Relaxed crystal structures

PdVTe (I-4m2), relaxed in r2SCAN:
{"group": "I-4m2", "cell": {"a": 4.608, "c": 5.985}, "sites": [["Pd", "2a", 0, 0, 0], ["V", "2c", 0, 0.5, 0.25], ["Te", "2d", 0, 0.5, 0.75]]}
